Relaxed structures from a DFT study of an ordered monolayer of the carboxylic acid C12H25NO2 (R-COOH → RCOO* + ½ H2, R = 11-aminoundecyl) on bare Cu(111)

They can include metastable forms, forms that only their symmetry keeps from distorting, and reference structures, such as a clean host or a free molecule. Many lattices were held, and may come from another functional. Learned potentials proposed many of the starting structures, and made any amorphous part.

A free molecule (12 C, 25 H, 1 N and 2 O atoms), relaxed in rev-vdW-DF2:
40
pbc="F F F"
O 0.4 0.058 -8.5
C -0.396 0.02 -7.388
O -1.611 -0.031 -7.461
C 0.424 0.051 -6.123
C -0.417 -0.008 -4.852
C 0.436 0.026 -3.585
C -0.396 -0.027 -2.304
C 0.445 0.005 -1.027
C -0.391 -0.048 0.251
C 0.444 -0.009 1.53
C -0.395 -0.067 2.807
C 0.439 -0.019 4.087
C -0.403 -0.086 5.36
C 0.431 -0.016 6.635
N -0.427 -0.124 7.821
H -0.203 0.036 -9.274
H 1.143 -0.786 -6.168
H 1.044 0.965 -6.15
H -1.033 -0.924 -4.866
H -1.131 0.833 -4.849
H 1.055 0.944 -3.58
H 1.148 -0.821 -3.594
H -1.106 0.821 -2.296
H -1.015 -0.944 -2.31
H 1.065 0.922 -1.021
H 1.155 -0.843 -1.035
H -1.105 0.798 0.255
H -1.008 -0.966 0.245
H 1.058 0.912 1.538
H 1.16 -0.853 1.525
H -1.115 0.774 2.809
H -1.005 -0.99 2.802
H 1.162 -0.857 4.082
H 1.044 0.907 4.092
H -0.997 -1.017 5.376
H -1.132 0.747 5.36
H 1.046 0.909 6.611
H 1.137 -0.864 6.655
H -1.078 0.665 7.863
H 0.128 -0.093 8.679

A free molecule (12 C, 25 H, 1 N and 2 O atoms), relaxed in rev-vdW-DF2:
40
pbc="F F F"
O 0.283 -0.009 -8.494
C -0.492 -0.011 -7.366
O -1.71 -0.01 -7.414
C 0.352 -0.016 -6.117
C -0.469 -0.012 -4.832
C 0.405 -0.018 -3.579
C -0.41 -0.013 -2.286
C 0.449 -0.012 -1.022
C -0.371 -0.003 0.268
C 0.483 0 1.535
C -0.339 0.01 2.823
C 0.515 0.012 4.091
C -0.306 0.019 5.38
C 0.558 0.021 6.645
N -0.157 0.026 7.924
H -0.336 -0.006 -9.256
H 1.027 0.857 -6.165
H 1.017 -0.898 -6.166
H -1.13 0.871 -4.826
H -1.14 -0.888 -4.827
H 1.065 -0.905 -3.591
H 1.076 0.862 -3.591
H -1.073 0.873 -2.277
H -1.079 -0.894 -2.273
H 1.11 -0.899 -1.028
H 1.119 0.868 -1.035
H -1.041 -0.884 0.281
H -1.034 0.883 0.273
H 1.146 -0.886 1.531
H 1.153 0.881 1.522
H -1.001 0.897 2.827
H -1.009 -0.87 2.835
H 1.184 0.893 4.078
H 1.178 -0.875 4.084
H -0.973 -0.864 5.399
H -0.967 0.907 5.393
H 1.22 -0.863 6.635
H 1.225 0.901 6.63
H -0.762 0.848 7.993
H -0.765 -0.793 7.999

A free molecule (12 C, 25 H, 1 N and 2 O atoms), relaxed in rev-vdW-DF2:
40
pbc="F F F"
O -0.789 -0.951 7.78
C -0.265 0.252 7.386
O -0.514 1.291 7.972
C 0.578 0.115 6.147
C -0.299 0.134 4.881
C 0.531 0.045 3.601
C -0.323 0.067 2.334
C 0.499 -0.015 1.048
C -0.356 0.012 -0.219
C 0.462 -0.061 -1.508
C -0.395 -0.036 -2.773
C 0.422 -0.098 -4.063
C -0.441 -0.08 -5.324
C 0.377 -0.119 -6.611
N -0.506 -0.137 -7.783
H -1.355 -0.764 8.56
H 1.281 0.96 6.129
H 1.147 -0.826 6.188
H -1.014 -0.706 4.922
H -0.898 1.062 4.872
H 1.252 0.883 3.573
H 1.136 -0.881 3.62
H -0.931 0.991 2.32
H -1.042 -0.773 2.363
H 1.22 0.823 1.02
H 1.106 -0.94 1.059
H -0.967 0.935 -0.227
H -1.074 -0.829 -0.194
H 1.074 -0.983 -1.5
H 1.179 0.781 -1.534
H -1.107 -0.882 -2.749
H -1.013 0.882 -2.777
H 1.043 -1.014 -4.057
H 1.13 0.751 -4.087
H -1.137 -0.937 -5.322
H -1.07 0.831 -5.324
H 1.096 0.729 -6.605
H 0.981 -1.043 -6.631
H -1.05 0.728 -7.834
H 0.035 -0.196 -8.648

A free molecule (12 C, 25 H, 1 N and 2 O atoms), relaxed in rev-vdW-DF2:
40
pbc="F F F"
O -0.831 1.046 -7.767
C -0.266 -0.139 -7.377
O -0.482 -1.185 -7.963
C 0.573 0.023 -6.138
C -0.295 -0.099 -4.871
C 0.531 0.018 -3.591
C -0.315 -0.09 -2.323
C 0.503 0.026 -1.037
C -0.343 -0.075 0.233
C 0.475 0.041 1.519
C -0.369 -0.06 2.789
C 0.45 0.052 4.074
C -0.391 -0.053 5.347
C 0.44 0.06 6.629
N -0.293 -0.038 7.894
H -1.394 0.843 -8.546
H 1.073 1.004 -6.152
H 1.337 -0.769 -6.147
H -0.821 -1.069 -4.888
H -1.071 0.686 -4.887
H 1.308 -0.769 -3.583
H 1.07 0.984 -3.59
H -0.857 -1.055 -2.326
H -1.092 0.697 -2.334
H 1.048 0.989 -1.037
H 1.277 -0.764 -1.024
H -1.117 0.715 0.22
H -0.889 -1.037 0.233
H 1.021 1.004 1.519
H 1.249 -0.749 1.531
H -1.142 0.732 2.778
H -0.917 -1.021 2.787
H 1.224 -0.739 4.083
H 0.997 1.013 4.075
H -0.935 -1.016 5.353
H -1.164 0.74 5.347
H 1.216 -0.726 6.63
H 0.981 1.023 6.629
H -1.007 0.692 7.954
H -0.782 -0.934 7.958

A slab (24 C, 28 Cu, 48 H, 2 N and 4 O atoms), relaxed in rev-vdW-DF2 with the first 14 atoms held:
106
Lattice="-6.2938 6.5407 0 -3.7763 -2.1802 0 0 0 42" pbc="T T F"
Cu -3.776 -0.727 1
Cu -1.259 -0.727 1
Cu -5.035 1.453 1
Cu -2.518 1.453 1
Cu -8.811 3.634 1
Cu -6.294 3.634 1
Cu -3.776 3.634 1
Cu -2.518 -1.453 3.055
Cu -6.294 0.727 3.055
Cu -3.776 0.727 3.055
Cu -1.259 0.727 3.055
Cu -7.553 2.907 3.055
Cu -5.035 2.907 3.055
Cu -6.294 5.087 3.055
Cu -3.781 -2.154 5.136
Cu -2.526 -0.003 5.134
Cu -7.53 4.346 5.127
Cu -5.033 4.338 5.135
Cu -5.021 0.012 5.163
Cu -6.289 2.173 5.229
Cu -3.792 2.183 5.176
Cu -2.495 1.424 7.147
Cu -8.811 3.642 7.103
Cu -1.253 -0.723 7.167
Cu -3.742 -0.769 7.331
Cu -5.039 1.397 7.311
Cu -3.798 3.601 7.263
Cu -6.321 3.652 7.287
O -3.958 3.941 9.195
O -6.178 4.396 9.17
O -3.393 -0.482 9.312
O -4.935 1.176 9.284
C -5.019 4.416 9.719
C -4.006 0.508 9.846
H -8.236 3.969 10.696
H -3.045 1.966 10.979
C -8.603 2.975 11.019
C -3.547 1.005 11.204
H -6.862 5.779 11.371
H -7.755 2.505 11.547
H -2.787 0.316 11.607
H -5.501 1.774 11.688
C -6.028 5.327 11.938
C -4.678 1.252 12.21
H -6.379 4.342 12.293
H -5.082 0.282 12.553
H -2.846 -1.515 12.761
H -3.898 3.073 13.068
C -9.433 4.026 13.131
C -4.23 2.078 13.417
H -8.528 3.613 13.62
H -1.382 0.201 13.699
H -3.339 1.611 13.882
H -6.231 2.661 14.006
C -0.462 -0.185 14.179
C -5.317 2.252 14.481
H -7.019 5.359 14.583
H -3.612 -0.434 14.918
H -5.603 1.261 14.882
H -4.646 4.168 15.228
C -3.838 -1.438 15.325
C -4.9 3.169 15.632
H -9.184 4.742 15.773
H -2.076 1.201 15.971
H -3.965 2.784 16.087
H -6.906 3.684 16.268
C -1.119 0.866 16.42
C -5.963 3.32 16.722
H -1.323 -0.134 16.849
H -4.31 0.651 17.11
H -6.199 2.325 17.146
H -5.331 5.268 17.422
C -4.499 -0.353 17.538
C -5.547 4.269 17.848
H -3.533 -0.678 17.974
H -2.736 2.245 18.213
H -4.592 3.918 18.287
H -7.549 4.749 18.524
C -5.542 -0.246 18.648
C -6.588 4.408 18.959
H -1.939 0.931 19.083
H -5.002 1.734 19.332
H -6.795 3.411 19.395
H -9.756 4.19 19.635
C -5.153 0.725 19.761
C -6.166 5.37 20.071
H -4.172 0.425 20.179
H -3.387 3.281 20.472
H -5.194 5.039 20.487
H -1.867 -0.726 20.789
C -6.183 0.79 20.887
C -7.186 5.488 21.203
H -2.563 1.96 21.308
H -5.631 2.752 21.594
H -7.366 4.496 21.658
H -4.031 -1.271 21.844
C -5.794 1.735 22.017
C -0.463 -0.084 22.301
H -4.827 1.425 22.449
H -9.576 3.943 22.74
H -7.687 2.078 22.763
H -2.291 0.474 23.082
N -6.794 1.7 23.092
N -1.453 -0.032 23.385
H -6.5 2.287 23.876
H -1.078 0.495 24.177

A slab (24 C, 28 Cu, 48 H, 2 N and 4 O atoms), relaxed in rev-vdW-DF2 with the first 14 atoms held:
106
Lattice="-6.2938 6.5407 0 -3.7763 -2.1802 0 0 0 42" pbc="T T F"
Cu -3.776 -0.727 1
Cu -1.259 -0.727 1
Cu -5.035 1.453 1
Cu -2.518 1.453 1
Cu -8.811 3.634 1
Cu -6.294 3.634 1
Cu -3.776 3.634 1
Cu -2.518 -1.453 3.055
Cu -6.294 0.727 3.055
Cu -3.776 0.727 3.055
Cu -1.259 0.727 3.055
Cu -7.553 2.907 3.055
Cu -5.035 2.907 3.055
Cu -6.294 5.087 3.055
Cu -2.521 -0.008 5.143
Cu -7.542 4.357 5.111
Cu -5.014 0.01 5.169
Cu -6.299 2.146 5.185
Cu -3.796 2.193 5.167
Cu -10.06 4.362 5.161
Cu -5.011 4.377 5.161
Cu -2.538 1.435 7.147
Cu -6.261 3.644 7.124
Cu -8.768 3.652 7.242
Cu -7.519 5.807 7.169
Cu -3.811 -0.744 7.27
Cu -5.039 1.435 7.284
Cu -3.784 3.64 7.363
O -7.91 4.674 8.99
O -3.627 -0.888 9.285
O -5.124 1.576 9.25
O -4.449 3.738 9.316
C -2.46 -1.17 9.687
C -4.998 2.706 9.835
H -1.504 0.391 10.654
H -6.732 2.988 10.923
C -1.966 -0.564 10.977
C -5.673 2.795 11.188
H -7.437 5.362 11.374
H -3.92 0.157 11.509
H -5.663 1.783 11.628
H -5.158 4.83 11.719
C -3.048 -0.291 12.017
C -5.189 3.832 12.197
H -3.395 -1.247 12.451
H -4.155 3.604 12.512
H -2.31 1.621 12.694
C -2.566 0.636 13.132
H -7.143 4.081 13.093
C -6.109 3.861 13.423
H -1.625 0.245 13.567
H -4.551 1.165 13.804
H -6.154 2.847 13.867
H -9.383 3.69 14.056
C -3.596 0.817 14.243
C -5.71 4.863 14.506
H -3.818 -0.17 14.696
H -2.982 2.788 14.893
H -4.708 4.605 14.901
C -3.161 1.789 15.339
H -7.715 5.184 15.254
C -6.716 4.928 15.658
H -2.187 1.465 15.754
H -5.161 2.209 16.052
H -6.825 3.921 16.107
H -3.691 -1.789 16.298
C -4.18 1.91 16.471
C -6.343 5.929 16.751
H -4.339 0.911 16.923
H -7.403 1.72 17.117
H -9.134 3.479 17.178
H -2.064 -0.232 17.45
C -3.777 2.898 17.565
C -1.082 -0.52 17.875
H -2.794 2.605 17.983
H -5.786 3.277 18.275
H -7.524 5.017 18.32
H -4.313 -0.711 18.535
C -4.801 2.997 18.696
C -0.697 0.466 18.979
H -4.943 1.995 19.148
H -8.061 2.816 19.338
H -3.498 -2.011 19.41
H -2.702 0.9 19.671
C -4.418 3.994 19.79
C -1.734 0.572 20.098
H -7.207 1.537 20.208
H -1.921 -0.437 20.518
H -6.435 4.337 20.499
H -4.898 0.346 20.8
C -5.445 4.075 20.919
C -5.096 -0.66 21.222
H -5.567 3.079 21.388
H -8.709 3.899 21.531
H -4.142 -0.995 21.669
H -3.321 1.987 21.885
C -5.078 5.08 22.005
C -2.362 1.641 22.33
H -7.881 2.634 22.454
H -6.966 5.467 22.74
H -2.573 0.645 22.76
H -5.571 1.29 23.107
N -6.079 5.083 23.079
N -5.653 0.318 23.418
H -5.778 5.686 23.849
H -2.537 2.495 24.198

A slab (24 C, 28 Cu, 48 H, 2 N and 4 O atoms), relaxed in rev-vdW-DF2 with the first 14 atoms held:
106
Lattice="-6.2938 6.5407 0 -3.7763 -2.1802 0 0 0 42" pbc="T T F"
Cu -3.776 -0.727 1
Cu -1.259 -0.727 1
Cu -5.035 1.453 1
Cu -2.518 1.453 1
Cu -8.811 3.634 1
Cu -6.294 3.634 1
Cu -3.776 3.634 1
Cu -2.518 -1.453 3.055
Cu -6.294 0.727 3.055
Cu -3.776 0.727 3.055
Cu -1.259 0.727 3.055
Cu -7.553 2.907 3.055
Cu -5.035 2.907 3.055
Cu -6.294 5.087 3.055
Cu -5.054 -0.011 5.143
Cu -2.528 0.019 5.125
Cu -10.041 4.346 5.13
Cu -7.542 4.345 5.139
Cu -6.302 2.192 5.168
Cu -3.771 2.195 5.163
Cu -5.018 4.362 5.229
Cu -1.263 -0.705 7.101
Cu -5.037 1.421 7.148
Cu -3.8 -0.73 7.167
Cu -2.512 1.411 7.323
Cu -6.285 3.629 7.261
Cu -3.742 3.613 7.309
Cu -8.823 3.671 7.294
O -6.429 3.981 9.199
O -8.644 4.452 9.164
O -3.12 1.191 9.257
O -3.605 3.4 9.294
C -7.48 4.501 9.702
C -3.631 2.233 9.807
H -0.711 -0.205 10.532
H -5.464 2.095 10.775
C -7.27 5.339 10.941
C -4.405 2.056 11.098
H -3.041 -0.766 11.372
H -6.357 4.977 11.439
H -4.216 1.049 11.502
H -4.198 4.127 11.642
C -2.13 -1.058 11.921
C -4.16 3.144 12.145
H -8.638 4.509 12.398
H -1.674 0.97 12.505
H -3.138 3.038 12.555
H -6.189 3.278 12.876
C -1.791 -0.019 12.992
C -5.177 3.109 13.288
H -0.8 -0.256 13.428
H -3.809 0.318 13.707
H -5.202 2.098 13.74
H -8.562 2.96 13.915
C -2.812 0.081 14.122
C -4.89 4.14 14.379
H -2.917 -0.911 14.604
H -2.331 2.111 14.706
H -3.907 3.922 14.837
H -6.932 4.47 15.014
C -2.439 1.117 15.184
C -5.958 4.206 15.47
H -1.441 0.872 15.597
H -4.443 1.472 15.914
H -6.096 3.201 15.914
H -9.244 4.026 16.13
C -3.45 1.211 16.326
C -5.626 5.205 16.577
H -3.572 0.212 16.789
H -6.706 1.038 16.943
H -8.435 2.749 17.038
H -7.658 5.607 17.211
C -3.07 2.222 17.406
C -6.694 5.305 17.666
H -2.086 1.95 17.836
H -5.085 2.602 18.096
H -6.868 4.302 18.102
H -3.625 -1.438 18.347
C -4.103 2.327 18.527
C -6.328 6.282 18.783
H -4.247 1.329 18.985
H -7.382 2.153 19.163
H -9.145 3.792 19.238
H -2.052 0.189 19.426
C -3.73 3.331 19.617
C -1.096 -0.142 19.876
H -6.517 0.886 20.036
H -5.748 3.668 20.327
H -7.591 5.394 20.299
H -4.263 -0.368 20.573
C -4.757 3.403 20.746
C -4.477 -1.367 21.001
H -4.878 2.404 21.206
H -8.03 3.222 21.38
H -3.534 -1.703 21.471
H -2.715 1.283 21.616
C -4.392 4.398 21.842
C -1.763 0.95 22.086
H -7.194 1.95 22.284
H -1.976 -0.037 22.532
H -6.279 4.772 22.587
H -4.994 0.618 22.837
N -5.391 4.382 22.918
N -5.079 -0.349 23.165
H -5.09 4.973 23.697
H -1.978 1.842 23.933

A slab (12 C, 16 Cu, 24 H, 1 N and 2 O atoms), relaxed in rev-vdW-DF2 with the first 8 atoms held:
55
Lattice="-2.5175 4.3604 0 -3.7763 -2.1802 0 0 0 42" pbc="T T F"
Cu -3.776 -0.727 1
Cu -1.259 -0.727 1
Cu -5.035 1.453 1
Cu -2.518 1.453 1
Cu -2.517 -1.454 3.055
Cu -3.776 0.727 3.055
Cu -1.259 0.727 3.055
Cu -2.517 2.907 3.055
Cu -2.503 0.025 5.117
Cu -6.26 2.191 5.14
Cu -5.044 0.025 5.18
Cu -3.766 2.174 5.155
Cu -1.231 -0.701 7.135
Cu -3.751 -0.704 7.152
Cu -2.487 1.449 7.267
Cu -5.027 1.499 7.331
O -2.618 1.238 9.232
O -4.824 1.753 9.319
C -3.684 1.556 9.861
H -1.582 0.909 11.413
C -3.554 1.769 11.358
H -3.267 2.832 11.474
H -4.548 1.657 11.822
H -2.853 -0.174 11.996
C -2.505 0.876 12.021
H -0.251 0.324 13.453
C -2.184 1.288 13.458
H -1.811 2.331 13.463
C -1.144 0.377 14.11
H -3.107 1.294 14.071
H -1.543 -0.655 14.16
H -4.06 -0.337 15.45
C -0.705 0.82 15.505
H -5.103 1.963 15.45
C -5.971 2.06 16.133
H -1.59 0.893 16.167
H -2.629 3.224 16.211
H -2.511 -0.845 17.429
H -3.599 1.437 17.436
C -5.478 2.507 17.509
C -4.462 1.546 18.124
H -3.824 -1.746 18.193
H -4.913 0.538 18.202
H -2.064 0.927 19.399
H -3.51 2.993 19.423
C -3.956 1.983 19.499
C -2.927 1.016 20.085
H -3.369 0.005 20.17
H -4.819 2.08 20.187
H -2.002 2.471 21.393
C -2.412 1.447 21.454
H -1.675 -0.415 21.934
N -1.333 0.551 21.904
H -3.272 1.489 22.16
H -1.038 0.788 22.854

A slab (12 C, 16 Cu, 24 H, 1 N and 2 O atoms), relaxed in rev-vdW-DF2 with the first 8 atoms held:
55
Lattice="-2.5175 4.3604 0 -3.7763 -2.1802 0 0 0 42" pbc="T T F"
Cu -3.776 -0.727 1
Cu -1.259 -0.727 1
Cu -5.035 1.453 1
Cu -2.518 1.453 1
Cu -2.517 -1.454 3.055
Cu -3.776 0.727 3.055
Cu -1.259 0.727 3.055
Cu -2.517 2.907 3.055
Cu -2.496 0.009 5.111
Cu -3.762 2.171 5.142
Cu -3.733 -2.153 5.169
Cu -5.014 0.011 5.165
Cu -3.735 3.622 7.13
Cu -3.746 -0.71 7.249
Cu -2.476 1.446 7.179
Cu -5.05 1.467 7.305
O -3.013 0.217 9.003
O -4.893 1.422 9.351
C -3.782 0.948 9.744
H -1.334 0.379 10.973
H -2.894 2.355 11.013
C -3.275 1.319 11.118
H -2.572 -0.631 11.721
C -2.188 0.405 11.676
H -4.143 1.385 11.798
H -1.29 1.867 12.998
H -6.119 1.981 12.986
C -1.715 0.847 13.061
C -0.683 -0.094 13.68
H -2.586 0.93 13.743
H -3.639 3.254 13.775
H -3.5 -0.805 14.948
C -3.952 -1.811 15.045
H -4.599 1.466 14.984
H -1.037 0.493 15.732
C -5.457 1.595 15.674
H -2.136 2.771 15.776
H -4.483 3.062 16.934
H -3.073 0.974 16.973
C -4.942 2.06 17.036
C -3.933 1.099 17.661
H -5.798 2.191 17.726
H -4.39 0.096 17.754
H -1.531 0.495 18.944
H -2.974 2.561 18.94
C -3.422 1.553 19.029
C -2.396 0.592 19.628
H -2.839 -0.418 19.721
H -4.284 1.662 19.717
H -1.476 2.057 20.925
C -1.884 1.033 20.994
N -0.804 0.144 21.452
H -3.657 3.536 21.481
H -2.745 1.079 21.699
H -0.515 0.385 22.404

A slab (12 C, 16 Cu, 24 H, 1 N and 2 O atoms), relaxed in rev-vdW-DF2 with the first 8 atoms held:
55
Lattice="5.035 0 0 2.5175 4.3604 0 0 0 42" pbc="T T F"
Cu 2.518 1.453 1
Cu 5.035 1.453 1
Cu 3.776 3.634 1
Cu 6.294 3.634 1
Cu 1.259 0.727 3.055
Cu 3.776 0.727 3.055
Cu 2.518 2.907 3.055
Cu 5.035 2.907 3.055
Cu 3.77 2.195 5.126
Cu 6.291 2.185 5.102
Cu 2.522 4.347 5.14
Cu 5.036 4.349 5.172
Cu 2.508 1.458 7.146
Cu 5.006 1.456 7.123
Cu 6.301 3.643 7.244
Cu 3.792 3.67 7.287
O 1.604 2.63 8.999
O 3.675 3.475 9.327
C 2.673 2.799 9.71
H 2.097 1.176 10.93
H 4.637 1.183 10.87
C 2.687 2.101 11.05
C 4.076 1.794 11.603
H 4.651 2.732 11.711
H 2.118 2.736 11.756
H 3.397 0.136 12.815
H 0.887 0.104 12.862
C 3.984 1.067 12.945
C 5.335 0.725 13.566
H 3.403 1.685 13.657
H 5.921 1.655 13.706
H 2.108 3.43 14.767
C 0.176 0.001 14.905
H 4.63 3.394 14.851
C 4.038 4.021 15.546
H 4.62 0.623 15.604
H 2.106 0.592 15.682
H 3.315 2.379 16.756
H 5.825 2.313 16.855
C 3.904 3.308 16.89
C 5.246 2.968 17.535
H 3.312 3.939 17.581
H 5.846 3.893 17.643
H 1.958 1.213 18.846
H 4.475 1.393 18.809
C 5.111 2.295 18.901
C 1.42 1.91 19.514
H 2.051 2.816 19.599
H 4.586 2.984 19.591
H 0.613 0.394 20.827
C 1.285 1.271 20.89
N 2.596 0.807 21.374
H 3.267 1.581 21.364
H 5.831 2.003 21.57
H 2.535 0.483 22.342

A slab (12 C, 20 Cu, 24 H, 1 N and 2 O atoms), relaxed in rev-vdW-DF2 with the first 10 atoms held:
59
Lattice="-5.035 4.3604 0 -3.7763 -2.1802 0 0 0 42" pbc="T T F"
Cu -3.776 -0.727 1
Cu -1.259 -0.727 1
Cu -7.552 1.453 1
Cu -5.035 1.453 1
Cu -2.518 1.453 1
Cu -2.518 -1.453 3.055
Cu -6.294 0.727 3.055
Cu -3.776 0.727 3.055
Cu -1.259 0.727 3.055
Cu -5.035 2.907 3.055
Cu -5.038 -0.022 5.113
Cu -3.778 2.173 5.121
Cu -2.509 -0.03 5.159
Cu -6.323 2.173 5.185
Cu -5.045 4.319 5.175
Cu -5.023 1.399 7.138
Cu -3.799 -0.731 7.192
Cu -2.513 1.433 7.188
Cu -1.291 -0.721 7.346
Cu -7.56 1.43 7.272
O -3.931 2.929 9.149
O -6.14 3.396 9.334
C -5.052 2.895 9.774
H -4.197 0.316 10.416
H -3.025 1.475 11.045
C -5.078 2.174 11.104
C -4.034 1.061 11.221
H -6.098 1.784 11.246
H -4.921 2.929 11.899
H -3.118 -1.455 11.954
H -2.016 -0.244 12.608
C -4.088 0.371 12.582
H -5.088 -0.082 12.731
C -3.015 -0.7 12.758
H -3.98 1.128 13.383
H -7.099 1.148 13.582
C -3.071 -1.374 14.129
H -6.024 2.401 14.205
H -4.067 -1.84 14.27
C -7.019 1.938 14.355
H -2.995 -0.598 14.916
H -2.353 1.607 15.195
C -7.073 1.297 15.742
H -5.005 0.66 15.775
H -4.3 3.037 15.908
C -6.007 0.224 15.955
H -6.948 2.079 16.515
H -1.44 -0.13 16.765
H -4.011 -1.142 17.317
C -2.268 1.785 17.352
C -1.254 0.655 17.521
H -3.287 1.397 17.553
H -5.857 0.4 18.1
H -4.476 3.47 18.66
C -1.279 0.017 18.904
N -5.423 3.206 18.948
H -2.305 -0.328 19.132
H -1.031 0.793 19.662
H -5.348 2.839 19.9

A slab (12 C, 20 Cu, 24 H, 1 N and 2 O atoms), relaxed in rev-vdW-DF2 with the first 10 atoms held:
59
Lattice="-5.035 4.3604 0 -3.7763 -2.1802 0 0 0 42" pbc="T T F"
Cu -3.776 -0.727 1
Cu -1.259 -0.727 1
Cu -7.552 1.453 1
Cu -5.035 1.453 1
Cu -2.518 1.453 1
Cu -2.518 -1.453 3.055
Cu -6.294 0.727 3.055
Cu -3.776 0.727 3.055
Cu -1.259 0.727 3.055
Cu -5.035 2.907 3.055
Cu -2.521 -0.007 5.125
Cu -6.282 2.148 5.147
Cu -5.035 4.337 5.11
Cu -5.061 -0.01 5.19
Cu -3.781 2.137 5.171
Cu -3.761 -0.781 7.156
Cu -7.567 1.45 7.178
Cu -6.287 3.612 7.174
Cu -2.516 1.413 7.286
Cu -5.057 1.453 7.325
O -2.67 1.02 9.228
O -4.892 1.473 9.319
C -3.785 1.125 9.85
H -2.574 -1.016 10.9
H -4.309 -1.347 11.064
C -3.768 0.745 11.312
C -3.474 -0.756 11.487
H -4.731 1.016 11.772
H -2.971 1.328 11.806
H -7.116 1.484 12.509
H -5.037 3.324 12.869
C -3.246 -1.115 12.954
C -7.952 1.771 13.177
H -2.412 -0.499 13.345
H -4.133 -0.837 13.557
H -2.639 1.877 14.159
C -7.572 1.462 14.625
H -4.304 1.534 14.639
H -6.715 2.102 14.915
C -3.433 2.178 14.87
H -4.626 3.933 15.299
H -1.805 0.137 15.797
H -3.456 -0.205 16.319
C -2.953 1.901 16.295
H -5.852 0.362 16.511
C -2.579 0.438 16.531
H -3.73 2.206 17.022
H -6.027 2.713 17.416
C -2.072 0.151 17.944
H -7.674 2.419 17.989
H -1.173 0.768 18.143
C -6.775 3.037 18.167
H -2.83 0.48 18.682
H -5.445 0.904 19.071
C -6.242 2.736 19.563
H -5.289 3.285 19.719
N -6.107 1.282 19.757
H -6.962 3.109 20.315
H -5.7 1.085 20.675

A slab (12 C, 20 Cu, 24 H, 1 N and 2 O atoms), relaxed in rev-vdW-DF2 with the first 10 atoms held:
59
Lattice="-5.035 4.3604 0 -3.7763 -2.1802 0 0 0 42" pbc="T T F"
Cu -3.776 -0.727 1
Cu -1.259 -0.727 1
Cu -7.552 1.453 1
Cu -5.035 1.453 1
Cu -2.518 1.453 1
Cu -2.518 -1.453 3.055
Cu -6.294 0.727 3.055
Cu -3.776 0.727 3.055
Cu -1.259 0.727 3.055
Cu -5.035 2.907 3.055
Cu -5.039 -0.01 5.146
Cu -2.519 -0.024 5.108
Cu -5.024 4.323 5.127
Cu -6.301 2.126 5.19
Cu -3.799 2.162 5.173
Cu -3.766 -0.761 7.173
Cu -1.274 -0.735 7.159
Cu -2.502 1.394 7.176
Cu -7.566 1.429 7.303
Cu -5.021 1.387 7.311
O -7.951 1.458 9.26
O -4.891 1.487 9.298
C -4.629 2.603 9.859
H -1.965 -1.044 10.923
H -0.864 0.331 11.128
C -4.946 2.751 11.329
C -6.15 3.691 11.525
H -5.163 1.757 11.749
H -4.062 3.165 11.846
H -3.579 -0.025 12.618
H -2.499 1.354 12.862
C -1.522 -0.573 12.993
C -2.728 0.334 13.23
H -6.786 2.774 13.378
H -0.665 -0.209 13.595
H -5.22 0.893 14.349
H -4.173 2.298 14.585
C -3.145 0.398 14.7
C -4.371 1.272 14.953
H -3.347 -0.628 15.067
H -2.296 0.772 15.306
H -6.864 1.799 16.048
H -5.84 3.218 16.288
C -4.788 1.332 16.422
C -6.027 2.192 16.66
H -4.975 0.307 16.796
H -3.945 1.725 17.025
H -3.51 -1.651 17.709
H -2.483 -0.225 17.956
C -6.466 2.256 18.123
C -2.682 -1.25 18.322
H -6.648 1.229 18.497
H -5.639 2.665 18.735
H -4.267 0.531 19.501
C -3.14 -1.167 19.772
N -4.404 -0.417 19.865
H -8.356 2.175 20.163
H -2.32 -0.725 20.377
H -4.691 -0.313 20.841
